Relaxed structures from a DFT study of Sc on Si's site in SiC (P63mc); 4H polytype, quasi-cubic (k) Si site

They can include metastable forms, forms that only their symmetry keeps from distorting, and reference structures, such as a clean host or a free molecule. Many lattices were held, and may come from another functional.

A supercell with the defect (36 C, 1 Sc and 35 Si atoms, charge -1), relaxed in r2SCAN:
72
Lattice="9.228 0 0 4.614 7.9917 0 0 0 10.0714" pbc="T T T"
C 4.614 2.664 1.888
C 7.694 2.661 1.889
C 10.762 2.661 1.889
C 6.151 5.333 1.889
C 9.228 5.328 1.879
C 12.305 5.332 1.889
C 7.686 7.99 1.889
C 10.771 7.99 1.889
C 0 0 2.084
Si 3.074 1.775 2.516
Si 6.154 1.775 2.516
Si 4.614 4.442 2.516
Si 7.689 4.439 2.509
Si 10.767 4.439 2.509
Si 9.228 7.105 2.509
Si 9.228 1.769 2.551
Si 6.146 7.108 2.551
Si 12.311 7.107 2.551
C 3.076 1.776 4.413
C 6.153 1.776 4.413
C 9.228 1.793 4.445
C 4.614 4.44 4.413
C 7.693 4.441 4.399
C 10.763 4.441 4.399
C 6.167 7.095 4.445
C 9.228 7.101 4.399
C 12.289 7.095 4.445
Si 4.614 2.664 5.041
Si 7.69 2.674 5.038
Si 10.766 2.673 5.038
Si 6.16 5.324 5.038
Si 9.228 5.328 5.029
Si 12.296 5.323 5.038
Si 7.698 7.987 5.038
Si 10.758 7.987 5.038
Si 0 0 5.051
C 4.614 2.664 6.933
C 7.687 2.678 6.909
C 10.769 2.677 6.91
C 6.162 5.318 6.91
C 9.228 5.328 6.917
C 12.294 5.318 6.909
C 7.703 7.988 6.909
C 10.753 7.988 6.91
C 0 0 6.957
Si 1.571 0.907 7.548
Si 7.657 0.907 7.548
Si 9.228 3.55 7.55
Si 4.614 6.178 7.548
Si 7.688 6.217 7.55
Si 10.768 6.217 7.55
Si 4.614 0.884 7.568
Si 3.073 3.554 7.568
Si 6.155 3.554 7.568
C 1.718 0.992 9.364
C 7.51 0.992 9.364
C 9.228 3.55 9.443
C 4.614 6.008 9.364
C 7.688 6.217 9.443
C 10.768 6.217 9.443
C 4.614 0.88 9.459
C 3.069 3.556 9.459
C 6.159 3.556 9.459
Sc 0 0 10.022
Si 3.086 0.014 10.061
Si 6.142 0.015 10.06
Si 1.555 2.665 10.06
Si 4.614 2.664 10.067
Si 7.673 2.666 10.061
Si 3.083 5.312 10.061
Si 6.144 5.312 10.06
Si 9.228 5.328 10.061

A supercell with the defect (128 C, 1 Sc and 127 Si atoms, charge -1), relaxed in r2SCAN:
256
Lattice="12.304 0 0 6.152 10.6556 0 0 0 20.1428" pbc="T T T"
Si 9.228 5.327 0.001
Si 15.379 5.328 0.002
Si 12.304 10.654 0.002
C 1.538 2.665 1.888
C 4.614 2.664 1.887
C 7.691 2.663 1.887
C 10.766 2.664 1.888
C 6.152 5.329 1.887
C 9.23 5.329 1.892
C 12.304 5.327 1.888
C 15.378 5.329 1.892
C 7.69 7.992 1.888
C 10.765 7.992 1.888
C 13.842 7.991 1.888
C 16.917 7.992 1.888
C 9.229 10.654 1.888
C 12.304 10.652 1.892
C 15.379 10.654 1.888
C 0 0 2.074
Si 3.073 1.774 2.516
Si 6.153 1.776 2.514
Si 9.233 1.774 2.515
Si 12.305 1.772 2.542
Si 4.614 4.441 2.514
Si 7.691 4.441 2.514
Si 10.767 4.437 2.517
Si 13.843 4.437 2.518
Si 6.152 7.109 2.515
Si 9.226 7.106 2.517
Si 12.304 7.104 2.515
Si 15.383 7.106 2.517
Si 7.687 9.771 2.542
Si 10.764 9.77 2.518
Si 13.845 9.77 2.517
Si 16.923 9.771 2.541
C 3.077 1.777 4.416
C 6.154 1.778 4.412
C 9.232 1.776 4.416
C 12.306 1.798 4.441
C 4.616 4.442 4.412
C 7.692 4.441 4.412
C 10.767 4.443 4.415
C 13.845 4.443 4.415
C 6.154 7.108 4.416
C 9.231 7.104 4.415
C 12.306 7.105 4.412
C 15.381 7.104 4.415
C 7.71 9.759 4.441
C 10.77 9.769 4.415
C 13.842 9.769 4.415
C 16.903 9.759 4.441
Si 0.001 0.001 5.025
Si 6.153 0.001 5.034
Si 4.614 2.664 5.033
Si 7.692 2.664 5.033
Si 10.767 2.669 5.043
Si 13.843 2.669 5.044
Si 3.077 5.329 5.034
Si 6.153 5.33 5.033
Si 9.229 5.329 5.033
Si 12.305 5.328 5.034
Si 7.695 7.991 5.043
Si 10.767 7.992 5.034
Si 13.843 7.992 5.034
Si 16.915 7.991 5.043
Si 9.233 10.654 5.044
Si 15.378 10.654 5.043
C 0 0 6.924
C 3.08 0.002 6.932
C 6.152 0.001 6.925
C 9.225 0.002 6.932
C 1.542 2.666 6.932
C 4.615 2.664 6.924
C 7.69 2.664 6.924
C 10.763 2.666 6.932
C 3.077 5.327 6.925
C 6.152 5.327 6.924
C 9.227 5.327 6.925
C 12.304 5.328 6.924
C 4.614 7.988 6.932
C 7.69 7.988 6.932
C 10.766 7.992 6.924
C 13.842 7.992 6.924
Si 1.537 0.887 7.555
Si 4.614 0.889 7.556
Si 7.689 0.889 7.556
Si 10.766 0.887 7.555
Si 3.077 3.551 7.556
Si 6.152 3.551 7.553
Si 9.226 3.551 7.556
Si 12.303 3.551 7.555
Si 4.614 6.214 7.556
Si 7.689 6.214 7.556
Si 10.765 6.215 7.552
Si 13.842 6.215 7.552
Si 6.151 8.88 7.555
Si 9.227 8.879 7.555
Si 12.303 8.88 7.552
Si 15.38 8.879 7.555
C 1.536 0.886 9.449
C 4.613 0.887 9.45
C 7.688 0.887 9.45
C 10.764 0.886 9.449
C 3.075 3.55 9.45
C 6.15 3.55 9.448
C 9.225 3.55 9.45
C 12.302 3.55 9.449
C 4.613 6.213 9.45
C 7.688 6.213 9.45
C 10.764 6.214 9.446
C 13.841 6.214 9.446
C 6.15 8.878 9.449
C 9.226 8.878 9.449
C 12.302 8.879 9.446
C 15.378 8.878 9.449
Si -0.001 -0.001 10.072
Si 3.075 -0.001 10.072
Si 6.151 0 10.071
Si 9.227 -0.001 10.072
Si 1.537 2.663 10.072
Si 4.614 2.663 10.073
Si 7.688 2.663 10.073
Si 10.765 2.663 10.072
Si 3.076 5.326 10.071
Si 6.151 5.326 10.073
Si 9.226 5.326 10.071
Si 12.303 5.327 10.069
Si 4.613 7.991 10.072
Si 7.689 7.991 10.072
Si 10.765 7.991 10.069
Si 13.841 7.991 10.069
C 0 0 11.957
C 3.076 -0.001 11.958
C 6.152 0 11.956
C 9.228 -0.001 11.958
C 1.537 2.664 11.958
C 4.615 2.664 11.958
C 7.689 2.664 11.958
C 10.766 2.663 11.958
C 3.076 5.327 11.956
C 6.152 5.327 11.958
C 9.227 5.327 11.956
C 12.304 5.328 11.953
C 4.614 7.992 11.958
C 7.69 7.992 11.958
C 10.767 7.991 11.953
C 13.841 7.991 11.953
Si 3.078 1.777 12.59
Si 6.153 1.776 12.591
Si 9.228 1.777 12.59
Si 12.305 1.774 12.593
Si 4.615 4.44 12.591
Si 7.691 4.44 12.591
Si 10.767 4.442 12.586
Si 13.842 4.442 12.586
Si 6.153 7.104 12.59
Si 9.23 7.104 12.586
Si 12.305 7.104 12.587
Si 15.379 7.104 12.586
Si 7.689 9.769 12.593
Si 10.768 9.767 12.586
Si 13.842 9.767 12.586
Si 16.921 9.769 12.593
C 3.079 1.778 14.478
C 6.154 1.777 14.483
C 9.229 1.778 14.479
C 12.306 1.776 14.484
C 4.616 4.442 14.483
C 7.692 4.442 14.483
C 10.769 4.445 14.474
C 13.843 4.445 14.473
C 6.154 7.105 14.479
C 9.233 7.104 14.474
C 12.306 7.105 14.478
C 15.378 7.104 14.474
C 7.69 9.77 14.484
C 10.771 9.767 14.473
C 13.841 9.767 14.473
C 16.922 9.771 14.484
Si 0.001 0.001 15.132
Si 4.614 2.664 15.111
Si 7.692 2.664 15.111
Si 10.767 2.67 15.101
Si 13.843 2.671 15.1
Si 6.153 5.33 15.111
Si 9.231 5.33 15.106
Si 12.305 5.33 15.105
Si 15.379 5.33 15.106
Si 7.696 7.99 15.101
Si 10.768 7.992 15.105
Si 13.842 7.992 15.105
Si 16.914 7.99 15.101
Si 9.234 10.653 15.1
Si 12.305 10.654 15.106
Si 15.376 10.653 15.101
C 0.001 0.001 17.033
C 4.614 2.664 16.996
C 7.691 2.663 16.996
C 10.765 2.678 16.973
C 13.844 2.678 16.972
C 6.152 5.329 16.996
C 9.23 5.329 16.989
C 12.304 5.329 16.99
C 15.379 5.329 16.988
C 7.702 7.984 16.973
C 10.768 7.991 16.99
C 13.84 7.991 16.99
C 16.906 7.984 16.973
C 9.242 10.65 16.972
C 15.367 10.649 16.972
C 12.305 10.653 16.988
Si 1.577 0.91 17.618
Si 4.617 0.883 17.628
Si 7.687 0.883 17.629
Si 10.726 0.909 17.62
Si 12.304 3.549 17.619
Si 3.074 3.556 17.628
Si 6.152 3.551 17.629
Si 9.229 3.555 17.629
Si 4.609 6.215 17.629
Si 7.694 6.215 17.629
Si 10.766 6.215 17.625
Si 13.841 6.215 17.625
Si 6.151 8.835 17.62
Si 9.226 8.88 17.619
Si 12.303 8.879 17.625
Si 15.38 8.879 17.619
C 1.735 1.001 19.436
C 10.567 0.998 19.436
C 6.149 8.651 19.436
C 4.645 0.884 19.52
C 7.657 0.883 19.52
C 12.302 3.548 19.514
C 3.088 3.58 19.52
C 6.151 3.551 19.519
C 9.214 3.579 19.521
C 4.594 6.189 19.52
C 7.707 6.19 19.521
C 10.766 6.215 19.519
C 13.838 6.214 19.518
C 9.225 8.879 19.514
C 12.301 8.876 19.518
C 15.377 8.877 19.514
Sc 0.004 0.003 20.077
Si 3.102 0.015 20.131
Si 9.202 0.014 20.13
Si 1.565 2.678 20.131
Si 4.615 2.664 20.138
Si 7.689 2.663 20.138
Si 10.737 2.676 20.13
Si 6.151 5.327 20.138
Si 12.303 5.324 20.139
Si 4.614 7.962 20.13
Si 7.686 7.961 20.129
Si 10.763 7.992 20.139
Si 13.842 7.991 20.139

A supercell with the defect (36 C, 1 Sc and 35 Si atoms, charge -1), relaxed in HSE06 with r2SCAN's correction to the forces for the k-mesh:
72
Lattice="9.2062 0 0 4.6031 7.9728 0 0 0 10.0483" pbc="T T T"
C 4.603 2.657 1.882
C 7.676 2.654 1.883
C 10.737 2.654 1.883
C 6.137 5.319 1.883
C 9.207 5.314 1.872
C 12.276 5.319 1.883
C 7.668 7.97 1.882
C 10.746 7.97 1.883
C 0 -0.001 2.077
Si 3.07 1.772 2.508
Si 6.143 1.772 2.508
Si 9.209 1.767 2.544
Si 4.606 4.434 2.508
Si 7.674 4.43 2.501
Si 10.745 4.43 2.501
Si 6.135 7.092 2.544
Si 9.209 7.09 2.501
Si 12.283 7.092 2.544
C 3.075 1.777 4.4
C 6.144 1.777 4.4
C 9.213 1.795 4.433
C 4.61 4.436 4.4
C 7.681 4.437 4.387
C 10.744 4.437 4.387
C 6.159 7.084 4.432
C 9.213 7.09 4.387
C 12.266 7.084 4.433
Si 0.003 0.003 5.035
Si 4.606 2.661 5.028
Si 7.675 2.671 5.024
Si 10.744 2.67 5.024
Si 6.149 5.314 5.024
Si 9.21 5.318 5.015
Si 12.27 5.313 5.024
Si 7.684 7.971 5.024
Si 10.736 7.971 5.024
C 0.001 0 6.936
C 4.604 2.657 6.915
C 7.67 2.671 6.891
C 10.745 2.671 6.892
C 6.149 5.305 6.892
C 9.207 5.315 6.9
C 12.266 5.305 6.891
C 7.687 7.969 6.891
C 10.728 7.969 6.892
Si 1.566 0.902 7.526
Si 4.602 0.88 7.549
Si 7.638 0.902 7.526
Si 3.064 3.543 7.549
Si 6.139 3.543 7.549
Si 9.205 3.539 7.531
Si 4.602 6.161 7.526
Si 7.668 6.2 7.531
Si 10.741 6.2 7.531
C 1.707 0.983 9.34
C 7.488 0.984 9.34
C 4.597 5.99 9.34
C 4.598 0.873 9.435
C 3.056 3.542 9.435
C 6.138 3.542 9.435
C 9.2 3.536 9.42
C 7.664 6.197 9.42
C 10.737 6.197 9.42
Si 3.077 0.012 10.035
Si 6.124 0.012 10.035
Si 1.549 2.657 10.035
Si 4.6 2.655 10.042
Si 7.651 2.658 10.035
Si 3.073 5.297 10.035
Si 6.128 5.297 10.035
Si 9.203 5.313 10.036
Sc 13.807 7.971 9.997

A supercell with the defect (36 C, 1 Sc and 35 Si atoms, charge -1), relaxed in PBEsol with r2SCAN's correction to the forces for the k-mesh:
72
Lattice="9.2371 0 0 4.6185 7.9995 0 0 0 10.0796" pbc="T T T"
C 4.619 2.666 1.888
C 7.702 2.663 1.889
C 10.773 2.663 1.889
C 6.158 5.337 1.889
C 9.238 5.332 1.878
C 12.317 5.337 1.889
C 7.694 7.997 1.889
C 10.782 7.997 1.889
C 0.001 0 2.076
Si 3.08 1.778 2.516
Si 6.163 1.778 2.516
Si 9.24 1.774 2.549
Si 4.621 4.448 2.516
Si 7.699 4.445 2.509
Si 10.781 4.445 2.509
Si 6.156 7.115 2.549
Si 9.24 7.113 2.509
Si 12.324 7.115 2.548
C 3.086 1.784 4.414
C 6.165 1.784 4.414
C 9.244 1.801 4.444
C 4.625 4.451 4.414
C 7.707 4.452 4.401
C 10.781 4.452 4.4
C 6.18 7.109 4.444
C 9.244 7.114 4.401
C 12.308 7.108 4.444
Si 0.004 0.004 5.047
Si 4.622 2.67 5.044
Si 7.701 2.68 5.039
Si 10.78 2.68 5.039
Si 6.17 5.332 5.039
Si 9.241 5.337 5.032
Si 12.311 5.332 5.039
Si 7.71 7.998 5.039
Si 10.772 7.998 5.039
C 4.62 2.666 6.938
C 7.695 2.68 6.914
C 10.781 2.68 6.914
C 6.169 5.323 6.914
C 9.238 5.333 6.922
C 12.307 5.323 6.913
C 7.712 7.995 6.913
C 10.764 7.995 6.914
C 0.001 0 6.955
Si 1.569 0.904 7.549
Si 7.665 0.904 7.549
Si 4.617 6.184 7.549
Si 4.617 0.883 7.574
Si 3.074 3.555 7.574
Si 6.159 3.555 7.574
Si 9.235 3.55 7.554
Si 7.694 6.221 7.554
Si 10.777 6.221 7.554
C 1.709 0.985 9.37
C 7.517 0.983 9.37
C 9.231 3.548 9.45
C 4.611 6.015 9.37
C 7.69 6.217 9.45
C 10.771 6.217 9.45
C 4.613 0.875 9.467
C 3.065 3.554 9.466
C 6.159 3.554 9.466
Sc 4.617 7.998 10.027
Si 3.085 0.009 10.069
Si 6.147 0.009 10.068
Si 1.551 2.666 10.068
Si 4.615 2.664 10.074
Si 7.68 2.665 10.069
Si 3.081 5.317 10.069
Si 6.148 5.317 10.068
Si 9.234 5.331 10.067
